Relaxed point defects in Zr3O3N2 (Cmc21)

Each is one defect in a periodic cell, named by the atoms that it adds and removes. Nearby atoms may have rearranged, and its site needn't be the most stable one. Unless it was free, the lattice is the bulk crystal's, which may come from another functional.

One interstitial He atom (HeN20O30Zr30), relaxed in r2SCAN with the lattice free:
81
Lattice="0 10.564 0 0 0 -10.6726 -10.1216 -15.8459 10.6726" pbc="T T T"
O -0.001 7.298 -10.612
N -0.004 2.478 -8.777
O -2.026 4.818 -7.327
Zr -0.001 1.49 -6.803
N -2.024 2.157 -6.813
Zr -2.023 6.772 -6.803
N 0 7.439 -6.813
Zr -4.047 -1.51 -5.355
Zr -2.023 3.772 -5.352
Zr -0.001 9.054 -5.352
O -2.024 -2.047 -5.272
O -4.048 3.237 -5.273
O 0 3.235 -5.272
O -4.054 0.495 -4.867
O -0.003 0.494 -4.868
O -2.022 5.776 -4.868
N -6.073 -7.794 -3.44
Zr -6.073 -3.29 -3.351
N -4.049 -2.517 -3.441
Zr -4.051 1.994 -3.352
Zr 0 1.993 -3.352
N -2.025 2.765 -3.441
Zr -2.025 7.275 -3.352
N 0 8.047 -3.441
O -8.09 -10.133 -1.993
O -6.073 -4.85 -1.989
O -4.056 0.431 -1.993
O -0.003 0.43 -1.991
O -2.022 5.712 -1.991
Zr -8.099 -12.088 -1.468
N -8.098 -7.469 -1.48
Zr -6.073 -6.806 -1.467
N -6.073 -2.186 -1.475
N -2.024 -2.19 -1.481
Zr -4.047 -1.524 -1.468
N -4.048 3.095 -1.48
N 0 3.092 -1.481
Zr -2.023 3.757 -1.469
Zr -0.001 9.039 -1.469
Zr -8.102 -9.085 -0.023
Zr -6.073 -3.802 -0.013
Zr -4.044 1.479 -0.023
Zr -0.001 1.475 -0.02
Zr -2.023 6.757 -0.02
O -6.073 -8.551 0.056
O -8.1 -3.27 0.064
O -4.046 -3.27 0.064
O -2.023 2.016 0.06
O -8.133 -11.094 0.462
O -10.121 -5.811 0.467
O -6.073 -5.809 0.469
O -4.013 -0.53 0.462
O -2.025 4.753 0.467
N -8.097 -8.085 1.895
N -6.073 -2.794 1.896
N -2.02 -2.804 1.896
He -6.073 0.104 1.883
N -4.049 2.479 1.895
Zr -8.111 -12.592 1.985
Zr -10.119 -7.308 1.984
Zr -6.073 -7.306 1.986
Zr -4.035 -2.028 1.985
Zr -2.027 3.256 1.984
O -10.12 -5.746 3.345
O -6.073 -5.744 3.344
O -8.13 -11.029 3.35
O -4.016 -0.465 3.35
Zr -8.103 -9.07 3.874
N -6.073 -8.408 3.86
Zr -6.073 -3.787 3.864
N -8.1 -3.128 3.856
N -4.046 -3.128 3.856
Zr -4.043 1.494 3.874
Zr -8.099 -12.074 5.318
Zr -6.073 -6.791 5.318
O -8.098 -7.327 5.399
O -6.073 -2.044 5.394
O -8.092 -10.068 5.806
O -6.073 -4.784 5.802
N -8.097 -2.517 7.231
Zr -8.095 -8.57 7.321
